Relaxed point defects in SnSi9 (P21)

Each is one defect in a periodic cell, named by the atoms that it adds and removes. Nearby atoms may have rearranged, and its site needn't be the most stable one. Unless it was free, the lattice is the bulk crystal's, which may come from another functional.

One Sn vacancy (Si72Sn7, charge -2, atomic moments summing to 0.8 μB), loosely relaxed in r2SCAN+rVV10:
79
Lattice="-3.3754 6.4532 -9.7467 -3.3754 -6.4532 -9.7467 -13.4954 0 -0.0004" pbc="T T T"
Si -17.894 -0.003 -19.451
Si -11.338 -0.004 -19.403
Sn -7.869 0.008 -17.551
Si -18.933 -0.856 -17.524
Si -12.533 -0.804 -17.492
Si -15.62 -0.822 -15.703
Si -17.863 -0.035 -15.603
Si -11.33 -0.018 -15.599
Si -17.919 2.36 -15.578
Si -11.243 2.376 -15.581
Si -9.116 -0.853 -15.461
Si -14.568 2.35 -13.837
Si -7.812 2.362 -13.812
Si -12.379 -3.235 -13.668
Si -5.617 -3.235 -13.699
Si -12.4 -0.836 -13.662
Si -5.619 -0.842 -13.733
Si -14.615 -0.018 -13.717
Si -12.382 3.209 -13.678
Si -5.617 3.205 -13.708
Si -7.862 -0.005 -13.646
Si -11.295 0.006 -11.757
Si -4.553 -0.007 -11.794
Si -11.444 -4.097 -11.69
Si -4.68 -4.097 -11.718
Sn -15.743 -3.22 -11.696
Sn -9.01 -3.224 -11.678
Si -15.769 -0.634 -11.729
Si -9.019 -0.633 -11.674
Si -11.431 2.374 -11.699
Si -4.682 2.364 -11.72
Sn -15.742 3.233 -11.71
Sn -9.002 3.252 -11.695
Si -12.429 -0.903 -9.907
Si -5.692 -0.862 -9.919
Si -5.76 5.599 -9.881
Si -5.655 -3.228 -9.758
Si -14.589 0.002 -9.768
Si -5.656 3.239 -9.756
Si -12.329 -3.259 -9.676
Si -7.863 0.013 -9.719
Si -12.378 3.276 -9.738
Si -12.309 5.637 -9.701
Si -14.526 -4.093 -9.59
Si -7.831 -4.095 -9.551
Si -14.541 2.365 -9.594
Si -7.831 2.38 -9.563
Si -11.197 -4.224 -7.846
Si -4.461 -3.857 -7.824
Si -15.55 -0.873 -7.795
Si -8.82 -0.901 -7.763
Sn -11.237 -0.015 -7.802
Sn -4.484 0.007 -7.802
Si -11.217 2.552 -7.819
Si -4.467 2.598 -7.824
Si -9.038 -3.26 -7.72
Si -15.672 -3.241 -7.726
Si -15.682 3.228 -7.73
Si -8.973 3.278 -7.711
Si -12.318 -3.285 -5.981
Si -5.649 -3.228 -5.881
Si -5.651 3.235 -5.883
Si -12.367 3.271 -5.891
Si -14.587 -0.019 -5.817
Si -7.885 -0.012 -5.787
Si -14.563 2.38 -5.828
Si -7.865 2.387 -5.82
Si -12.418 -0.921 -5.693
Si -5.693 -0.858 -5.682
Si -11.191 2.363 -4.075
Si -4.437 2.377 -4.061
Si -9.033 -0.854 -3.877
Si -2.263 -0.85 -3.93
Si -11.244 -0.006 -3.87
Si -4.477 0.007 -3.867
Si -1.185 -0.012 -1.992
Si -12.377 -0.635 -1.892
Si -5.66 -0.61 -1.915
Si -7.939 -0.009 -1.941

One Sn vacancy (Si72Sn7, charge -4), loosely relaxed in r2SCAN+rVV10:
79
Lattice="-3.3754 6.4532 -9.7467 -3.3754 -6.4532 -9.7467 -13.4954 0 -0.0004" pbc="T T T"
Si -11.343 -0.038 -19.366
Sn -7.85 -0.009 -17.551
Si -18.902 -0.846 -17.534
Si -12.732 -0.708 -17.505
Si -15.54 -0.714 -15.841
Si -11.341 -0.049 -15.654
Si -17.831 -0.053 -15.588
Si -17.924 2.35 -15.576
Si -11.243 2.352 -15.581
Si -9.117 -0.851 -15.457
Si -14.571 2.336 -13.831
Si -7.813 2.354 -13.808
Si -12.379 -3.236 -13.673
Si -5.617 -3.238 -13.7
Si -12.41 -0.83 -13.683
Si -5.619 -0.84 -13.731
Si -14.647 -0.041 -13.735
Si -12.383 3.202 -13.683
Si -5.616 3.202 -13.706
Si -7.859 -0.019 -13.641
Si -11.313 -0.001 -11.763
Si -4.55 -0.015 -11.785
Si -11.453 -4.121 -11.697
Si -4.677 -4.1 -11.719
Sn -15.736 -3.222 -11.696
Sn -9.021 -3.234 -11.676
Si -15.76 -0.632 -11.716
Si -9.034 -0.639 -11.674
Si -11.447 2.375 -11.686
Si -4.677 2.36 -11.714
Sn -15.735 3.238 -11.706
Sn -9.01 3.245 -11.691
Si -12.425 -0.917 -9.899
Si -5.701 -0.867 -9.914
Si -5.761 5.601 -9.886
Si -5.662 -3.235 -9.757
Si -14.584 0.006 -9.76
Si -5.657 3.234 -9.754
Si -12.327 -3.282 -9.67
Si -7.876 0.009 -9.719
Si -12.364 3.347 -9.733
Si -14.459 6.421 -9.73
Si -14.528 -4.115 -9.594
Si -7.835 -4.118 -9.552
Si -14.512 2.378 -9.592
Si -7.84 2.383 -9.545
Si -12.182 5.744 -9.513
Si -11.211 -4.315 -7.833
Si -4.462 -3.865 -7.825
Si -15.547 -0.87 -7.789
Si -8.834 -0.918 -7.768
Sn -11.24 0 -7.801
Sn -4.484 0.004 -7.801
Si -11.212 2.557 -7.829
Si -4.459 2.595 -7.824
Si -9.05 -3.286 -7.718
Si -15.671 -3.244 -7.73
Si -15.672 3.232 -7.733
Si -8.982 3.343 -7.715
Si -12.319 -3.292 -5.982
Si -5.653 -3.236 -5.883
Si -5.649 3.231 -5.883
Si -12.353 3.335 -5.913
Si -14.583 -0.011 -5.812
Si -7.891 -0.015 -5.801
Si -14.543 2.395 -5.83
Si -7.873 2.393 -5.842
Si -12.412 -0.922 -5.698
Si -5.699 -0.863 -5.684
Si -11.2 2.375 -4.097
Si -4.438 2.369 -4.059
Si -9.019 -0.853 -3.881
Si -2.268 -0.847 -3.929
Si -11.24 -0.002 -3.877
Si -4.487 -0.002 -3.858
Si -1.181 -0.018 -1.999
Si -12.374 -0.624 -1.889
Si -5.669 -0.611 -1.899
Si -7.969 -0.044 -1.913

One Sn vacancy (Si72Sn7, charge -1, atomic moments summing to 1.2 μB), loosely relaxed in r2SCAN+rVV10:
79
Lattice="-3.3754 6.4532 -9.7467 -3.3754 -6.4532 -9.7467 -13.4954 0 -0.0004" pbc="T T T"
Si -17.913 -0.003 -19.455
Si -11.31 -0.012 -19.428
Sn -7.865 0.008 -17.55
Si -18.94 -0.87 -17.528
Si -12.465 -0.804 -17.497
Si -15.654 -0.799 -15.644
Si -17.901 -0.028 -15.598
Si -11.305 -0.02 -15.582
Si -17.966 2.36 -15.57
Si -11.223 2.366 -15.554
Si -9.1 -0.869 -15.464
Si -14.56 2.352 -13.796
Si -7.814 2.359 -13.813
Si -12.379 -3.237 -13.678
Si -5.624 -3.243 -13.697
Si -5.622 -0.853 -13.718
Si -12.393 -0.843 -13.657
Si -14.601 -0.007 -13.682
Si -7.858 -0.007 -13.651
Si -12.379 3.212 -13.673
Si -5.627 3.212 -13.694
Si -11.282 0 -11.754
Si -4.561 -0.004 -11.785
Si -11.425 -4.107 -11.72
Si -4.684 -4.097 -11.719
Sn -15.755 -3.222 -11.704
Sn -9.005 -3.218 -11.695
Si -15.781 -0.64 -11.72
Si -9.009 -0.634 -11.677
Si -11.424 2.368 -11.697
Si -4.685 2.361 -11.717
Sn -15.752 3.232 -11.692
Sn -8.998 3.235 -11.699
Si -12.415 -0.904 -9.898
Si -5.692 -0.864 -9.912
Si -5.738 5.585 -9.881
Si -5.649 -3.226 -9.759
Si -14.584 -0.001 -9.772
Si -5.652 3.227 -9.755
Si -12.384 -3.275 -9.745
Si -7.863 0.006 -9.718
Si -12.373 3.275 -9.735
Si -12.316 5.652 -9.736
Si -14.57 -4.099 -9.593
Si -7.816 -4.106 -9.586
Si -14.54 2.365 -9.589
Si -7.827 2.373 -9.569
Si -11.216 -4.017 -7.822
Si -4.468 -3.861 -7.825
Si -15.555 -0.866 -7.801
Si -8.835 -0.899 -7.762
Sn -11.239 -0.016 -7.797
Sn -4.486 0.004 -7.805
Si -11.218 2.54 -7.825
Si -4.468 2.585 -7.827
Si -8.963 -3.276 -7.72
Si -15.69 -3.229 -7.727
Si -15.69 3.217 -7.73
Si -8.981 3.267 -7.719
Si -12.374 -3.279 -5.893
Si -5.641 -3.227 -5.881
Si -5.646 3.222 -5.888
Si -12.364 3.272 -5.906
Si -14.591 -0.016 -5.824
Si -7.88 -0.015 -5.785
Si -14.569 2.384 -5.828
Si -7.86 2.385 -5.824
Si -12.417 -0.905 -5.699
Si -5.688 -0.861 -5.689
Si -11.189 2.369 -4.076
Si -4.439 2.366 -4.067
Si -9.035 -0.854 -3.884
Si -2.258 -0.847 -3.934
Si -11.243 -0.002 -3.87
Si -4.472 0.003 -3.875
Si -7.919 -0.013 -1.967
Si -1.184 -0.009 -1.994
Si -12.382 -0.64 -1.899
Si -5.645 -0.633 -1.929

One Sn vacancy (Si72Sn7, charge -3, atomic moments summing to 0.4 μB), loosely relaxed in r2SCAN+rVV10:
79
Lattice="-3.3754 6.4532 -9.7467 -3.3754 -6.4532 -9.7467 -13.4954 0 -0.0004" pbc="T T T"
Si -17.802 -0.021 -19.411
Si -11.29 -0.023 -19.425
Si -12.659 -0.757 -17.619
Si -18.92 -0.844 -17.509
Sn -7.865 -0.002 -17.548
Si -15.642 -0.742 -15.811
Si -11.393 -0.034 -15.671
Si -17.892 -0.042 -15.553
Si -17.928 2.357 -15.568
Si -11.253 2.362 -15.584
Si -9.159 -0.847 -15.474
Si -14.574 2.335 -13.829
Si -7.815 2.355 -13.809
Si -12.381 -3.232 -13.675
Si -5.623 -3.236 -13.698
Si -12.434 -0.831 -13.697
Si -5.66 -0.842 -13.711
Si -14.666 -0.037 -13.747
Si -12.389 3.206 -13.683
Si -5.618 3.204 -13.702
Si -7.899 -0.014 -13.643
Si -11.327 0 -11.771
Si -4.562 -0.009 -11.786
Si -11.447 -4.105 -11.692
Si -4.675 -4.099 -11.719
Sn -15.738 -3.222 -11.687
Sn -9.018 -3.226 -11.678
Si -15.771 -0.633 -11.726
Si -9.052 -0.638 -11.672
Si -11.438 2.375 -11.696
Si -4.677 2.364 -11.714
Sn -15.732 3.237 -11.703
Sn -9.006 3.251 -11.697
Si -12.435 -0.909 -9.904
Si -5.698 -0.868 -9.916
Si -5.724 5.597 -9.9
Si -5.654 -3.233 -9.758
Si -14.594 0.005 -9.761
Si -5.654 3.234 -9.755
Si -12.326 -3.27 -9.671
Si -7.871 0.004 -9.725
Si -12.356 3.289 -9.722
Si -14.52 -4.108 -9.579
Si -7.826 -4.108 -9.558
Si -14.528 2.376 -9.585
Si -7.834 2.373 -9.563
Si -12.147 5.665 -9.556
Si -11.204 -4.267 -7.818
Si -4.46 -3.864 -7.824
Si -15.55 -0.868 -7.785
Si -8.822 -0.906 -7.761
Sn -11.241 -0.021 -7.792
Sn -4.485 0.006 -7.808
Si -11.216 2.542 -7.8
Si -4.462 2.595 -7.823
Si -9.04 -3.269 -7.727
Si -15.671 -3.239 -7.724
Si -15.68 3.237 -7.724
Si -8.981 3.308 -7.735
Si -12.325 -3.281 -5.969
Si -5.654 -3.243 -5.882
Si -5.65 3.237 -5.885
Si -12.368 3.316 -5.891
Si -14.582 -0.007 -5.811
Si -7.876 -0.005 -5.788
Si -14.555 2.391 -5.826
Si -7.87 2.401 -5.838
Si -12.417 -0.919 -5.68
Si -5.687 -0.869 -5.693
Si -11.196 2.372 -4.079
Si -4.44 2.372 -4.06
Si -9.012 -0.852 -3.872
Si -2.247 -0.848 -3.924
Si -11.224 0 -3.865
Si -4.469 0.001 -3.879
Si -1.135 -0.013 -1.995
Si -12.321 -0.628 -1.867
Si -5.641 -0.608 -1.928
Si -7.927 -0.022 -1.916

One Sn vacancy (Si72Sn7, charge +1, atomic moments summing to 0.4 μB), loosely relaxed in r2SCAN+rVV10:
79
Lattice="-3.3754 6.4532 -9.7467 -3.3754 -6.4532 -9.7467 -13.4954 0 -0.0004" pbc="T T T"
Si -17.903 0.01 -19.435
Si -11.34 0.01 -19.433
Sn -7.872 0.018 -17.552
Si -18.953 -0.882 -17.537
Si -12.41 -0.857 -17.488
Si -15.664 -0.849 -15.612
Si -17.893 -0.011 -15.632
Si -11.327 0.001 -15.559
Si -17.967 2.366 -15.577
Si -9.112 -0.872 -15.48
Si -11.222 2.378 -15.545
Si -14.558 2.36 -13.791
Si -7.811 2.362 -13.82
Si -12.379 -3.238 -13.673
Si -5.624 -3.243 -13.703
Si -5.605 -0.86 -13.736
Si -14.578 0.01 -13.695
Si -7.855 0.003 -13.672
Si -12.381 3.219 -13.665
Si -5.629 3.215 -13.698
Si -12.386 -0.852 -13.638
Si -4.565 0.004 -11.797
Si -11.416 -4.102 -11.715
Si -4.691 -4.097 -11.719
Sn -15.766 -3.224 -11.706
Sn -9.001 -3.213 -11.696
Si -15.789 -0.647 -11.744
Si -8.989 -0.636 -11.685
Si -11.26 0.004 -11.746
Si -11.414 2.365 -11.699
Si -4.693 2.364 -11.721
Sn -15.763 3.23 -11.69
Sn -8.994 3.231 -11.705
Si -12.409 -0.9 -9.901
Si -5.684 -0.863 -9.918
Si -5.754 5.582 -9.867
Si -12.396 -3.265 -9.758
Si -5.65 -3.222 -9.762
Si -14.578 -0.005 -9.786
Si -5.659 3.231 -9.755
Si -12.324 5.619 -9.752
Si -7.855 0.004 -9.714
Si -12.383 3.265 -9.742
Si -14.574 -4.094 -9.594
Si -7.817 -4.095 -9.585
Si -14.549 2.357 -9.594
Si -7.827 2.367 -9.578
Si -11.216 -3.976 -7.824
Si -4.471 -3.857 -7.825
Si -15.558 -0.868 -7.813
Si -8.833 -0.894 -7.753
Sn -11.236 -0.022 -7.793
Sn -4.484 0.009 -7.811
Si -11.227 2.531 -7.822
Si -4.474 2.586 -7.827
Si -8.955 -3.267 -7.717
Si -15.697 -3.225 -7.732
Si -15.699 3.213 -7.735
Si -8.985 3.237 -7.717
Si -12.382 -3.271 -5.879
Si -5.641 -3.219 -5.881
Si -12.371 3.249 -5.89
Si -5.651 3.225 -5.89
Si -14.589 -0.02 -5.832
Si -7.876 -0.015 -5.761
Si -14.577 2.375 -5.833
Si -7.858 2.378 -5.81
Si -12.417 -0.901 -5.697
Si -5.68 -0.856 -5.693
Si -11.183 2.363 -4.062
Si -4.439 2.373 -4.067
Si -9.042 -0.857 -3.861
Si -2.252 -0.849 -3.939
Si -11.242 -0.002 -3.859
Si -4.462 0.013 -3.88
Si -1.196 -0.004 -1.982
Si -12.38 -0.649 -1.892
Si -5.638 -0.644 -1.944
Si -7.904 0.003 -1.943

One Si vacancy (Si71Sn8, charge +2), loosely relaxed in r2SCAN+rVV10:
79
Lattice="-3.3754 6.4532 -9.7467 -3.3754 -6.4532 -9.7467 -13.4954 0 -0.0004" pbc="T T T"
Sn -7.865 -0.009 -17.553
Sn -14.579 0.799 -17.586
Si -18.946 -0.896 -17.54
Si -12.287 -0.747 -17.52
Si -15.734 -0.701 -15.553
Si -17.986 -0.024 -15.582
Si -18.013 2.341 -15.586
Si -9.055 -0.898 -15.452
Si -11.239 -0.038 -15.53
Si -11.211 2.322 -15.488
Si -14.532 2.328 -13.777
Si -7.815 2.345 -13.816
Si -5.62 -3.255 -13.711
Si -12.381 -3.244 -13.689
Si -5.638 -0.873 -13.695
Si -5.638 3.227 -13.686
Si -12.391 -0.867 -13.649
Si -14.59 -0.009 -13.617
Si -7.854 -0.011 -13.637
Si -12.374 3.214 -13.636
Si -4.564 -0.015 -11.776
Si -11.417 -4.136 -11.726
Si -4.687 -4.113 -11.724
Sn -15.758 -3.219 -11.712
Sn -9.009 -3.212 -11.707
Si -15.78 -0.647 -11.68
Si -9.015 -0.638 -11.678
Si -11.293 -0.027 -11.728
Si -4.692 2.339 -11.725
Si -11.418 2.352 -11.663
Sn -15.775 3.231 -11.685
Sn -8.992 3.207 -11.688
Si -12.416 -0.996 -9.882
Si -5.699 -0.868 -9.909
Si -5.69 5.555 -9.898
Si -12.436 -3.378 -9.769
Si -5.648 -3.216 -9.768
Si -5.653 3.203 -9.756
Si -12.364 5.718 -9.832
Si -14.568 -0.014 -9.742
Si -7.883 -0.021 -9.706
Si -12.356 3.312 -9.705
Si -14.602 6.44 -9.739
Si -7.858 6.432 -9.743
Si -14.616 -4.133 -9.573
Si -7.81 -4.138 -9.62
Si -14.511 2.358 -9.592
Si -7.828 2.354 -9.553
Si -4.499 -3.886 -7.824
Si -8.854 -0.992 -7.766
Si -15.571 -0.862 -7.791
Sn -11.245 -0.032 -7.798
Sn -4.497 0.001 -7.809
Si -11.204 2.559 -7.809
Si -4.464 2.57 -7.829
Si -8.889 -3.384 -7.697
Si -15.735 -3.216 -7.731
Si -15.695 3.204 -7.746
Si -8.989 3.302 -7.719
Si -5.649 -3.218 -5.882
Si -5.636 3.2 -5.888
Si -12.353 3.324 -5.922
Si -12.435 -3.306 -5.781
Si -14.59 -0.013 -5.832
Si -7.892 -0.034 -5.809
Si -14.552 2.389 -5.844
Si -7.854 2.375 -5.827
Si -12.426 -0.944 -5.698
Si -5.695 -0.865 -5.702
Si -4.434 2.348 -4.06
Si -11.189 2.376 -4.08
Si -9.035 -0.86 -3.912
Si -2.266 -0.846 -3.949
Si -11.239 0.002 -3.892
Si -4.481 -0.009 -3.888
Si -7.896 -0.019 -2.028
Si -1.192 -0.016 -2.017
Si -12.405 -0.651 -1.94
Si -5.632 -0.672 -1.943

One Si vacancy (Si71Sn8, charge -2), relaxed in r2SCAN+rVV10:
79
Lattice="-3.3754 6.4532 -9.7467 -3.3754 -6.4532 -9.7467 -13.4954 0 -0.0004" pbc="T T T"
Si -18.652 -0.891 -17.694
Sn -14.84 -0.021 -17.711
Si -12.299 -0.84 -17.567
Sn -7.681 -0.041 -17.617
Si -17.977 -0.067 -15.573
Si -11.238 -0.01 -15.618
Si -17.955 2.334 -15.557
Si -11.189 2.383 -15.579
Si -9.01 -0.864 -15.505
Si -15.771 -0.856 -15.424
Si -14.532 2.347 -13.811
Si -7.825 2.363 -13.783
Si -5.608 -3.281 -13.674
Si -12.367 -3.227 -13.687
Si -5.654 -0.881 -13.684
Si -12.362 -0.834 -13.692
Si -12.35 3.234 -13.696
Si -5.627 3.197 -13.678
Si -14.579 -0.012 -13.605
Si -7.87 -0.01 -13.626
Si -4.522 -0.042 -11.781
Si -11.319 0.062 -11.765
Si -11.429 -4.093 -11.724
Si -4.625 -4.14 -11.706
Sn -9.009 -3.213 -11.697
Si -15.739 -0.708 -11.653
Si -9.05 -0.618 -11.672
Si -4.655 2.33 -11.724
Sn -15.725 3.216 -11.7
Sn -9.053 3.256 -11.674
Sn -15.662 -3.318 -11.632
Si -11.513 2.448 -11.648
Si -12.42 -0.855 -9.917
Si -5.674 -0.886 -9.909
Si -5.659 5.576 -9.914
Si -5.61 -3.255 -9.759
Si -12.368 -3.188 -9.767
Si -5.624 3.213 -9.763
Si -12.575 3.513 -9.773
Si -13.581 6.023 -9.791
Si -14.595 -0.031 -9.72
Si -7.847 0.004 -9.74
Si -7.868 6.451 -9.747
Si -14.389 -4.388 -9.598
Si -7.799 -4.091 -9.587
Si -14.57 2.301 -9.573
Si -7.811 2.37 -9.587
Si -11.299 2.684 -7.902
Si -11.212 -3.881 -7.829
Si -4.394 -3.903 -7.845
Si -15.582 -3.338 -7.796
Si -15.521 -0.95 -7.777
Si -8.823 -0.85 -7.77
Sn -4.438 -0.02 -7.807
Sn -11.257 0.073 -7.817
Si -4.438 2.578 -7.824
Si -8.944 -3.225 -7.724
Si -15.662 3.224 -7.716
Si -8.984 3.244 -7.744
Si -12.369 -3.244 -5.883
Si -5.588 -3.243 -5.902
Si -12.369 3.233 -5.875
Si -5.623 3.217 -5.888
Si -14.629 -0.045 -5.788
Si -7.826 -0.008 -5.808
Si -14.576 2.349 -5.819
Si -7.85 2.39 -5.834
Si -12.438 -0.878 -5.698
Si -5.635 -0.872 -5.684
Si -11.171 2.337 -4.073
Si -4.434 2.342 -4.05
Si -8.998 -0.822 -3.925
Si -11.219 -0.032 -3.895
Si -2.245 -0.86 -3.846
Si -4.521 -0.02 -3.786
Si -0.998 -0.05 -1.962
Si -12.102 -0.669 -1.797
Si -5.833 -0.612 -1.848
Si -8.215 0.006 -1.842

One Si vacancy (Si71Sn8, charge -4), loosely relaxed in r2SCAN+rVV10:
79
Lattice="-3.3754 6.4532 -9.7467 -3.3754 -6.4532 -9.7467 -13.4954 0 -0.0004" pbc="T T T"
Si -11.254 0.017 -19.452
Sn -14.609 0.587 -17.558
Si -18.921 -0.855 -17.529
Si -12.303 -0.825 -17.518
Sn -7.86 0.004 -17.545
Si -17.952 0.001 -15.557
Si -11.257 -0.001 -15.575
Si -17.886 2.405 -15.552
Si -11.234 2.403 -15.633
Si -15.75 -0.824 -15.533
Si -9.078 -0.867 -15.434
Si -14.609 2.388 -13.934
Si -7.809 2.355 -13.8
Si -12.378 -3.248 -13.682
Si -5.622 -3.247 -13.691
Si -5.643 -0.851 -13.693
Si -12.407 -0.846 -13.68
Si -14.62 0.015 -13.655
Si -12.391 3.184 -13.71
Si -5.621 3.198 -13.689
Si -7.864 -0.012 -13.607
Si -4.548 -0.008 -11.772
Si -4.671 -4.091 -11.709
Sn -9.045 -3.258 -11.652
Sn -15.714 -3.23 -11.665
Si -9.043 -0.658 -11.659
Si -15.764 -0.638 -11.685
Si -11.325 -0.03 -11.741
Si -11.467 2.346 -11.711
Si -4.664 2.365 -11.71
Sn -15.715 3.223 -11.738
Sn -9.034 3.234 -11.702
Si -11.513 -4.06 -11.644
Si -12.427 -0.999 -9.888
Si -5.701 -0.871 -9.91
Si -5.711 5.591 -9.903
Si -5.673 -3.238 -9.752
Si -5.657 3.224 -9.753
Si -12.373 5.63 -9.817
Si -14.564 -6.439 -9.742
Si -14.567 -0.015 -9.745
Si -7.883 -0.021 -9.705
Si -12.382 3.27 -9.744
Si -14.44 -4.068 -9.574
Si -14.541 2.351 -9.598
Si -7.837 2.351 -9.583
Si -7.864 -4.065 -9.482
Si -12.169 -3.364 -9.437
Si -4.45 -3.856 -7.829
Si -8.848 -0.992 -7.77
Si -15.55 -0.886 -7.784
Sn -11.246 0 -7.805
Sn -4.481 -0.003 -7.799
Si -11.215 2.575 -7.824
Si -4.469 2.59 -7.817
Si -9.257 -3.366 -7.696
Si -15.656 -3.262 -7.722
Si -15.684 3.225 -7.737
Si -8.955 3.263 -7.727
Si -12.247 -3.355 -6.228
Si -5.633 -3.245 -5.878
Si -5.645 3.217 -5.872
Si -12.374 3.265 -5.892
Si -14.572 -0.035 -5.814
Si -7.893 -0.037 -5.836
Si -14.574 2.37 -5.83
Si -7.863 2.366 -5.836
Si -12.418 -0.992 -5.71
Si -5.695 -0.874 -5.686
Si -11.194 2.355 -4.076
Si -4.445 2.366 -4.037
Si -9.027 -0.865 -3.921
Si -2.276 -0.856 -3.936
Si -11.249 -0.024 -3.903
Si -4.491 -0.004 -3.863
Si -7.954 0.017 -2.01
Si -1.173 -0.01 -2.023
Si -12.386 -0.639 -1.922
Si -5.675 -0.621 -1.909

One Si vacancy (Si71Sn8, charge +1, atomic moments summing to 0.4 μB), loosely relaxed in r2SCAN+rVV10:
79
Lattice="-3.3754 6.4532 -9.7467 -3.3754 -6.4532 -9.7467 -13.4954 0 -0.0004" pbc="T T T"
Si -11.244 0.009 -19.475
Sn -7.862 -0.001 -17.55
Sn -14.67 0.709 -17.552
Si -18.945 -0.899 -17.537
Si -12.319 -0.72 -17.514
Si -17.994 -0.042 -15.566
Si -17.995 2.329 -15.583
Si -9.063 -0.883 -15.453
Si -15.767 -0.773 -15.529
Si -11.245 -0.009 -15.542
Si -11.213 2.363 -15.536
Si -14.528 2.32 -13.788
Si -7.806 2.35 -13.815
Si -5.621 -3.261 -13.707
Si -12.382 -3.237 -13.682
Si -12.391 -0.858 -13.656
Si -5.653 -0.876 -13.687
Si -12.365 3.209 -13.655
Si -5.627 3.221 -13.687
Si -14.597 -0.023 -13.629
Si -7.862 -0.007 -13.631
Si -4.556 -0.018 -11.777
Si -11.409 -4.13 -11.721
Si -4.684 -4.11 -11.719
Sn -15.748 -3.232 -11.711
Sn -8.997 -3.211 -11.697
Si -15.774 -0.657 -11.683
Si -9.016 -0.632 -11.671
Si -11.294 -0.026 -11.732
Si -4.688 2.339 -11.723
Si -11.415 2.353 -11.673
Sn -15.769 3.22 -11.695
Sn -8.989 3.224 -11.692
Si -12.406 -0.995 -9.879
Si -5.695 -0.861 -9.91
Si -5.701 5.573 -9.892
Si -12.408 -3.376 -9.75
Si -5.651 -3.214 -9.766
Si -5.647 3.22 -9.757
Si -12.389 5.678 -9.828
Si -14.608 6.427 -9.751
Si -14.563 -0.031 -9.739
Si -7.865 0.017 -9.716
Si -12.372 3.293 -9.717
Si -14.594 -4.141 -9.574
Si -7.818 -4.1 -9.585
Si -14.519 2.339 -9.597
Si -7.826 2.385 -9.553
Si -4.491 -3.877 -7.826
Si -15.571 -0.875 -7.788
Si -8.81 -0.926 -7.769
Sn -11.217 -0.015 -7.804
Sn -4.495 0.002 -7.804
Si -11.214 2.569 -7.808
Si -4.464 2.575 -7.83
Si -8.952 -3.282 -7.705
Si -15.721 -3.231 -7.731
Si -15.69 3.196 -7.747
Si -8.998 3.323 -7.714
Si -12.39 -3.371 -5.856
Si -5.641 -3.22 -5.876
Si -5.63 3.215 -5.888
Si -12.371 3.291 -5.902
Si -14.575 -0.042 -5.83
Si -7.878 -0.004 -5.803
Si -14.559 2.363 -5.84
Si -7.85 2.397 -5.825
Si -12.407 -0.987 -5.728
Si -5.692 -0.863 -5.693
Si -11.183 2.35 -4.077
Si -4.436 2.351 -4.059
Si -9.027 -0.859 -3.91
Si -2.267 -0.851 -3.947
Si -11.24 -0.026 -3.904
Si -4.478 -0.007 -3.881
Si -7.906 -0.02 -2.012
Si -1.197 -0.014 -2.017
Si -12.418 -0.66 -1.947
Si -5.637 -0.653 -1.93

One Si vacancy (Si71Sn8, charge -1, atomic moments summing to 0.5 μB), loosely relaxed in r2SCAN+rVV10:
79
Lattice="-3.3754 6.4532 -9.7467 -3.3754 -6.4532 -9.7467 -13.4954 0 -0.0004" pbc="T T T"
Si -18.668 -0.907 -17.698
Sn -14.797 -0.008 -17.72
Si -12.28 -0.851 -17.566
Sn -7.688 -0.037 -17.622
Si -17.976 -0.059 -15.584
Si -11.233 -0.009 -15.608
Si -17.957 2.335 -15.562
Si -11.186 2.382 -15.575
Si -15.782 -0.869 -15.452
Si -9.008 -0.867 -15.506
Si -14.53 2.352 -13.813
Si -7.826 2.363 -13.783
Si -5.61 -3.282 -13.68
Si -12.368 -3.225 -13.684
Si -5.656 -0.885 -13.694
Si -12.356 -0.831 -13.684
Si -12.35 3.232 -13.689
Si -5.631 3.198 -13.683
Si -14.571 -0.007 -13.635
Si -7.868 -0.008 -13.625
Si -4.524 -0.041 -11.788
Si -11.312 0.072 -11.752
Si -11.419 -4.079 -11.717
Si -4.629 -4.135 -11.707
Sn -8.999 -3.21 -11.693
Si -15.742 -0.707 -11.682
Si -9.046 -0.617 -11.666
Si -4.662 2.329 -11.726
Sn -15.733 3.206 -11.699
Sn -9.047 3.253 -11.672
Sn -15.671 -3.314 -11.637
Si -11.506 2.458 -11.639
Si -12.422 -0.851 -9.912
Si -5.673 -0.885 -9.912
Si -5.662 5.571 -9.915
Si -12.378 -3.18 -9.765
Si -5.609 -3.249 -9.759
Si -5.629 3.211 -9.764
Si -12.583 3.519 -9.762
Si -13.6 6.021 -9.797
Si -7.857 -6.449 -9.744
Si -14.595 -0.032 -9.738
Si -7.846 0.002 -9.726
Si -14.386 -4.392 -9.613
Si -7.793 -4.089 -9.584
Si -14.567 2.295 -9.577
Si -7.811 2.365 -9.586
Si -11.293 2.682 -7.896
Si -11.209 -3.872 -7.832
Si -4.395 -3.904 -7.846
Si -15.585 -3.347 -7.806
Si -15.525 -0.96 -7.794
Si -8.826 -0.852 -7.752
Sn -4.439 -0.023 -7.808
Sn -11.255 0.074 -7.808
Si -4.445 2.573 -7.825
Si -8.939 -3.225 -7.721
Si -15.671 3.213 -7.723
Si -8.981 3.237 -7.742
Si -12.375 -3.244 -5.879
Si -5.588 -3.244 -5.901
Si -12.376 3.224 -5.875
Si -5.626 3.216 -5.887
Si -14.631 -0.049 -5.798
Si -7.824 -0.007 -5.78
Si -14.579 2.344 -5.824
Si -7.848 2.389 -5.828
Si -12.442 -0.881 -5.69
Si -5.635 -0.876 -5.682
Si -11.168 2.342 -4.07
Si -4.435 2.343 -4.05
Si -2.247 -0.862 -3.854
Si -9.006 -0.832 -3.893
Si -11.214 -0.022 -3.885
Si -4.521 -0.016 -3.786
Si -1.012 -0.04 -1.962
Si -12.134 -0.681 -1.805
Si -5.821 -0.618 -1.84
Si -8.191 0.03 -1.817
